Relaxed surfaces of Zn3Te2Se (Cc)

Miller indices refer to the conventional cell with roughly a = 7.4 Å, b = 12.8 Å, c = 7.4 Å, beta = 109.4°. A slab's termination, or an adsorbate's site, needn't be the most stable one. Unless it was free, the lattice is the bulk crystal's, which may come from another functional.

A (010) slab with O added as an adsorbate (1 O, 4 Se, 8 Te and 12 Zn atoms), relaxed in r2SCAN+rVV10 with the first 16 atoms held:
25
Lattice="7.2648 0 0 -2.4176 6.8547 0 0 0 24.9584" pbc="T T F"
Te 0.011 2.685 5.747
Se 2.478 6.063 5.821
Zn 6.969 0.219 6.437
Zn 2.235 3.777 6.482
Zn 1.413 6.825 7.862
Zn -0.977 3.384 8.074
Te -1.063 6.013 8.095
Te 3.78 2.576 8.16
Te 2.546 6.019 10.129
Zn 0.14 0.137 10.225
Se 0.135 2.599 10.165
Zn 2.494 3.378 10.339
Zn -1.139 3.378 12.119
Zn 3.772 0.137 12.233
Se 3.767 2.599 12.293
Te -1.086 6.019 12.33
Te 0.202 2.563 14.254
Zn 2.71 3.379 14.381
Te 2.499 6.022 14.404
Zn -2.282 6.816 14.579
Zn 3.105 0.097 15.984
Zn -1.083 3.742 16.124
Se -1.359 5.999 16.661
Te 3.312 2.518 16.804
O 5.229 2.453 17.06

A (010) slab with O added as an adsorbate (1 O, 4 Se, 8 Te and 12 Zn atoms), relaxed in r2SCAN+rVV10 with the first 16 atoms held:
25
Lattice="7.2648 0 0 -2.4176 6.8547 0 0 0 24.9584" pbc="T T F"
Te 0.011 2.685 5.747
Se 2.478 6.063 5.821
Zn 6.969 0.219 6.437
Zn 2.235 3.777 6.482
Zn 1.413 6.825 7.862
Zn -0.977 3.384 8.074
Te -1.063 6.013 8.095
Te 3.78 2.576 8.16
Te 2.546 6.019 10.129
Zn 0.14 0.137 10.225
Se 0.135 2.599 10.165
Zn 2.494 3.378 10.339
Zn -1.139 3.378 12.119
Zn 3.772 0.137 12.233
Se 3.767 2.599 12.293
Te -1.086 6.019 12.33
Te -0.226 2.212 14.39
Zn 2.954 3.416 14.53
Te 2.174 5.887 14.453
O 1.704 1.952 14.565
Zn 4.704 6.413 14.57
Zn 2.814 0.615 15.787
Zn -1.299 3.807 16.146
Se -1.371 6.103 16.654
Te 3.786 2.744 16.938

A (010) slab with O added as an adsorbate (1 O, 4 Se, 8 Te and 12 Zn atoms), relaxed in r2SCAN+rVV10 with the first 16 atoms held:
25
Lattice="7.2648 0 0 -2.4176 6.8547 0 0 0 24.9584" pbc="T T F"
Te 0.011 2.685 5.747
Se 2.478 6.063 5.821
Zn 6.969 0.219 6.437
Zn 2.235 3.777 6.482
Zn 1.413 6.825 7.862
Zn -0.977 3.384 8.074
Te -1.063 6.013 8.095
Te 3.78 2.576 8.16
Te 2.546 6.019 10.129
Zn 0.14 0.137 10.225
Se 0.135 2.599 10.165
Zn 2.494 3.378 10.339
Zn -1.139 3.378 12.119
Zn 3.772 0.137 12.233
Se 3.767 2.599 12.293
Te -1.086 6.019 12.33
Te 0.202 2.521 14.227
Zn 2.652 3.464 14.376
Te 2.529 6.106 14.41
Zn -2.192 6.777 14.585
Zn 3.396 0.581 15.982
Zn 6.035 3.481 16.101
Se -1.073 6.481 16.741
Te 3.659 2.982 16.752
O -0.317 4.875 16.928

A (010) slab (4 Se, 8 Te and 12 Zn atoms), relaxed in r2SCAN+rVV10 with the first 16 atoms held:
24
Lattice="7.2648 0 0 -2.4176 6.8547 0 0 0 24.9584" pbc="T T F"
Te 0.011 2.685 5.747
Se 2.478 6.063 5.821
Zn 6.969 0.219 6.437
Zn 2.235 3.777 6.482
Zn 1.413 6.825 7.862
Zn -0.977 3.384 8.074
Te -1.063 6.013 8.095
Te 3.78 2.576 8.16
Te 2.546 6.019 10.129
Zn 0.14 0.137 10.225
Se 0.135 2.599 10.165
Zn 2.494 3.378 10.339
Zn -1.139 3.378 12.119
Zn 3.772 0.137 12.233
Se 3.767 2.599 12.293
Te -1.086 6.019 12.33
Te 0.15 2.576 14.298
Zn 2.66 3.376 14.387
Te 2.566 6.006 14.363
Zn -2.228 6.827 14.593
Zn 3.331 0.213 16.017
Zn 5.875 3.788 15.976
Se -1.165 6.074 16.639
Te 3.659 2.678 16.71

A (010) slab with S added as an adsorbate (1 S, 4 Se, 8 Te and 12 Zn atoms), relaxed in r2SCAN+rVV10 with the first 16 atoms held:
25
Lattice="7.2648 0 0 -2.4176 6.8547 0 0 0 24.9584" pbc="T T F"
Te 0.011 2.685 5.747
Se 2.478 6.063 5.821
Zn 6.969 0.219 6.437
Zn 2.235 3.777 6.482
Zn 1.413 6.825 7.862
Zn -0.977 3.384 8.074
Te -1.063 6.013 8.095
Te 3.78 2.576 8.16
Te 2.546 6.019 10.129
Zn 0.14 0.137 10.225
Se 0.135 2.599 10.165
Zn 2.494 3.378 10.339
Zn -1.139 3.378 12.119
Zn 3.772 0.137 12.233
Se 3.767 2.599 12.293
Te -1.086 6.019 12.33
Te 0.083 2.514 14.313
Zn 2.57 3.407 14.258
Te 2.498 6.068 14.437
Zn -2.202 6.715 14.632
Zn 3.202 0.323 16.113
Zn 0.178 4.075 16.388
Te 3.682 2.795 16.573
Se -1.174 6.015 16.708
S 1.797 3.586 17.855

A (010) slab with S added as an adsorbate (1 S, 4 Se, 8 Te and 12 Zn atoms), relaxed in r2SCAN+rVV10 with the first 16 atoms held:
25
Lattice="7.2648 0 0 -2.4176 6.8547 0 0 0 24.9584" pbc="T T F"
Te 0.011 2.685 5.747
Se 2.478 6.063 5.821
Zn 6.969 0.219 6.437
Zn 2.235 3.777 6.482
Zn 1.413 6.825 7.862
Zn -0.977 3.384 8.074
Te -1.063 6.013 8.095
Te 3.78 2.576 8.16
Te 2.546 6.019 10.129
Zn 0.14 0.137 10.225
Se 0.135 2.599 10.165
Zn 2.494 3.378 10.339
Zn -1.139 3.378 12.119
Zn 3.772 0.137 12.233
Se 3.767 2.599 12.293
Te -1.086 6.019 12.33
Te 0.197 2.596 14.267
Zn 2.72 3.386 14.425
Te 2.49 6.033 14.39
Zn -2.299 6.825 14.492
Zn 3.407 0.305 16.183
Zn -1.095 3.554 16.275
S 1.088 0.078 16.586
Te 3.768 2.812 16.759
Se -0.117 5.289 17.622

A (010) slab with S added as an adsorbate (1 S, 4 Se, 8 Te and 12 Zn atoms), relaxed in r2SCAN+rVV10 with the first 16 atoms held:
25
Lattice="7.2648 0 0 -2.4176 6.8547 0 0 0 24.9584" pbc="T T F"
Te 0.011 2.685 5.747
Se 2.478 6.063 5.821
Zn 6.969 0.219 6.437
Zn 2.235 3.777 6.482
Zn 1.413 6.825 7.862
Zn -0.977 3.384 8.074
Te -1.063 6.013 8.095
Te 3.78 2.576 8.16
Te 2.546 6.019 10.129
Zn 0.14 0.137 10.225
Se 0.135 2.599 10.165
Zn 2.494 3.378 10.339
Zn -1.139 3.378 12.119
Zn 3.772 0.137 12.233
Se 3.767 2.599 12.293
Te -1.086 6.019 12.33
Te 0.114 2.527 14.293
Zn 2.644 3.411 14.311
Te 2.615 6.08 14.356
Zn -2.102 6.756 14.65
Zn -0.501 3.847 16.407
Zn 1.163 6.084 16.457
Te 3.491 2.767 16.673
Se -1.201 6.097 16.772
S 1.609 4.063 17.634

A (010) slab with S added as an adsorbate (1 S, 4 Se, 8 Te and 12 Zn atoms), relaxed in r2SCAN+rVV10 with the first 16 atoms held:
25
Lattice="7.2648 0 0 -2.4176 6.8547 0 0 0 24.9584" pbc="T T F"
Te 0.011 2.685 5.747
Se 2.478 6.063 5.821
Zn 6.969 0.219 6.437
Zn 2.235 3.777 6.482
Zn 1.413 6.825 7.862
Zn -0.977 3.384 8.074
Te -1.063 6.013 8.095
Te 3.78 2.576 8.16
Te 2.546 6.019 10.129
Zn 0.14 0.137 10.225
Se 0.135 2.599 10.165
Zn 2.494 3.378 10.339
Zn -1.139 3.378 12.119
Zn 3.772 0.137 12.233
Se 3.767 2.599 12.293
Te -1.086 6.019 12.33
Te 0.172 2.586 14.255
Te 2.568 5.983 14.318
Zn 2.705 3.344 14.415
Zn -2.206 6.813 14.558
Zn 3.657 0.084 16.3
Zn -1.164 3.509 16.254
Te 3.704 2.642 16.753
S -1.882 6.644 16.803
Se -0.178 5.361 17.519

A (010) slab (4 Se, 8 Te and 12 Zn atoms), relaxed in r2SCAN+rVV10 with the first 16 atoms held:
24
Lattice="7.2648 0 0 -2.4176 6.8547 0 0 0 24.9584" pbc="T T F"
Te 0.011 2.685 5.747
Se 2.478 6.063 5.821
Zn 6.969 0.219 6.437
Zn 2.235 3.777 6.482
Zn 1.413 6.825 7.862
Zn -0.977 3.384 8.074
Te -1.063 6.013 8.095
Te 3.78 2.576 8.16
Te 2.546 6.019 10.129
Zn 0.14 0.137 10.225
Se 0.135 2.599 10.165
Zn 2.494 3.378 10.339
Zn -1.139 3.378 12.119
Zn 3.772 0.137 12.233
Se 3.767 2.599 12.293
Te -1.086 6.019 12.33
Te 0.116 2.418 14.221
Zn 2.584 3.473 14.242
Te 2.493 6.194 14.49
Zn -2.136 6.608 14.676
Zn 3.088 0.563 16.133
Zn 0.619 4.007 16.203
Se -0.949 5.777 16.68
Te 3.093 3.035 16.798

A (010) slab with H added as an adsorbate (1 H, 4 Se, 8 Te and 12 Zn atoms), relaxed in RPBE with the first 16 atoms held:
25
Lattice="7.4844 0 0 -2.4881 7.06 0 0 0 25.2721" pbc="T T F"
Te 0.021 2.758 5.759
Se 2.563 6.242 5.852
Zn 7.191 0.22 6.446
Zn 2.309 3.883 6.485
Zn 1.448 7.036 7.93
Zn -1.019 3.492 8.127
Te 3.89 2.657 8.215
Te -1.097 6.195 8.157
Se 0.135 2.678 10.292
Te 2.621 6.205 10.259
Zn 0.136 0.139 10.352
Zn 2.575 3.486 10.461
Zn -1.168 3.486 12.311
Zn 3.879 0.139 12.42
Se 3.877 2.678 12.48
Te -1.121 6.205 12.513
Te 0.157 2.651 14.512
Zn 2.73 3.471 14.626
Te 2.651 6.192 14.629
Zn -2.273 7.027 14.844
Zn 3.4 0.154 16.3
Zn -0.957 3.91 16.558
Se -1.21 6.283 16.963
Te 3.327 2.62 17.108
H 5.317 3.024 17.314

A (010) slab with H added as an adsorbate (1 H, 4 Se, 8 Te and 12 Zn atoms, net moment 0.8 μB), relaxed in RPBE with the first 16 atoms held:
25
Lattice="7.4844 0 0 -2.4881 7.06 0 0 0 25.2721" pbc="T T F"
Te 0.021 2.758 5.759
Se 2.563 6.242 5.852
Zn 7.191 0.22 6.446
Zn 2.309 3.883 6.485
Zn 1.448 7.036 7.93
Zn -1.019 3.492 8.127
Te 3.89 2.657 8.215
Te -1.097 6.195 8.157
Se 0.135 2.678 10.292
Te 2.621 6.205 10.259
Zn 0.136 0.139 10.352
Zn 2.575 3.486 10.461
Zn -1.168 3.486 12.311
Zn 3.879 0.139 12.42
Se 3.877 2.678 12.48
Te -1.121 6.205 12.513
Te 0.16 2.66 14.563
Zn 2.78 3.515 14.656
Te 2.541 6.216 14.687
Zn -2.441 7.041 14.687
Zn 5.973 3.759 16.264
Se -1.016 6.175 16.665
Te 3.711 2.899 17.112
Zn 4.207 0.212 17.152
H -2.029 6.389 17.732

A (010) slab with H added as an adsorbate (1 H, 4 Se, 8 Te and 12 Zn atoms, net moment 0.2 μB), relaxed in RPBE with the first 16 atoms held:
25
Lattice="7.4844 0 0 -2.4881 7.06 0 0 0 25.2721" pbc="T T F"
Te 0.021 2.758 5.759
Se 2.563 6.242 5.852
Zn 7.191 0.22 6.446
Zn 2.309 3.883 6.485
Zn 1.448 7.036 7.93
Zn -1.019 3.492 8.127
Te 3.89 2.657 8.215
Te -1.097 6.195 8.157
Se 0.135 2.678 10.292
Te 2.621 6.205 10.259
Zn 0.136 0.139 10.352
Zn 2.575 3.486 10.461
Zn -1.168 3.486 12.311
Zn 3.879 0.139 12.42
Se 3.877 2.678 12.48
Te -1.121 6.205 12.513
Te 0.271 2.786 14.578
Te 2.617 6.333 14.676
Zn 0.216 0.098 14.847
Zn 3.052 3.632 14.756
H 4.767 4.212 14.754
Zn 5.867 3.949 16.083
Zn 3.325 0.188 16.41
Se -1.298 6.25 16.946
Te 3.737 2.649 17.221

A (010) slab with H added as an adsorbate (1 H, 4 Se, 8 Te and 12 Zn atoms), relaxed in RPBE with the first 16 atoms held:
25
Lattice="7.4844 0 0 -2.4881 7.06 0 0 0 25.2721" pbc="T T F"
Te 0.021 2.758 5.759
Se 2.563 6.242 5.852
Zn 7.191 0.22 6.446
Zn 2.309 3.883 6.485
Zn 1.448 7.036 7.93
Zn -1.019 3.492 8.127
Te 3.89 2.657 8.215
Te -1.097 6.195 8.157
Se 0.135 2.678 10.292
Te 2.621 6.205 10.259
Zn 0.136 0.139 10.352
Zn 2.575 3.486 10.461
Zn -1.168 3.486 12.311
Zn 3.879 0.139 12.42
Se 3.877 2.678 12.48
Te -1.121 6.205 12.513
Zn 2.689 3.619 14.506
Te 0.168 2.642 14.557
Te 2.586 6.272 14.697
Zn -2.297 6.975 14.849
Zn -1.343 3.984 16.231
Te 3.956 2.519 16.726
Se -1.371 6.216 17.037
Zn 1.117 6.629 17.064
H 3.223 3.527 17.86

A (010) slab with H added as an adsorbate (1 H, 4 Se, 8 Te and 12 Zn atoms, net moment 0.8 μB), relaxed in RPBE with the first 16 atoms held:
25
Lattice="7.4844 0 0 -2.4881 7.06 0 0 0 25.2721" pbc="T T F"
Te 0.021 2.758 5.759
Se 2.563 6.242 5.852
Zn 7.191 0.22 6.446
Zn 2.309 3.883 6.485
Zn 1.448 7.036 7.93
Zn -1.019 3.492 8.127
Te 3.89 2.657 8.215
Te -1.097 6.195 8.157
Se 0.135 2.678 10.292
Te 2.621 6.205 10.259
Zn 0.136 0.139 10.352
Zn 2.575 3.486 10.461
Zn -1.168 3.486 12.311
Zn 3.879 0.139 12.42
Se 3.877 2.678 12.48
Te -1.121 6.205 12.513
Zn 2.688 3.607 14.507
Te 0.157 2.644 14.561
Te 2.586 6.264 14.691
Zn -2.299 6.979 14.847
Zn -1.354 3.975 16.252
Te 3.927 2.55 16.748
Se -1.35 6.225 17.022
Zn 1.149 6.535 17.08
H 3.195 3.635 17.81

A (010) slab (4 Se, 8 Te and 12 Zn atoms), relaxed in RPBE with the first 16 atoms held:
24
Lattice="7.4844 0 0 -2.4881 7.06 0 0 0 25.2721" pbc="T T F"
Te 0.021 2.758 5.759
Se 2.563 6.242 5.852
Zn 7.191 0.22 6.446
Zn 2.309 3.883 6.485
Zn 1.448 7.036 7.93
Zn -1.019 3.492 8.127
Te 3.89 2.657 8.215
Te -1.097 6.195 8.157
Se 0.135 2.678 10.292
Te 2.621 6.205 10.259
Zn 0.136 0.139 10.352
Zn 2.575 3.486 10.461
Zn -1.168 3.486 12.311
Zn 3.879 0.139 12.42
Se 3.877 2.678 12.48
Te -1.121 6.205 12.513
Te 0.146 2.652 14.559
Zn 2.719 3.487 14.644
Te 2.645 6.192 14.615
Zn -2.295 7.033 14.847
Zn 3.452 0.217 16.329
Zn 6.042 3.873 16.289
Se -1.174 6.233 16.921
Te 3.753 2.757 17.017
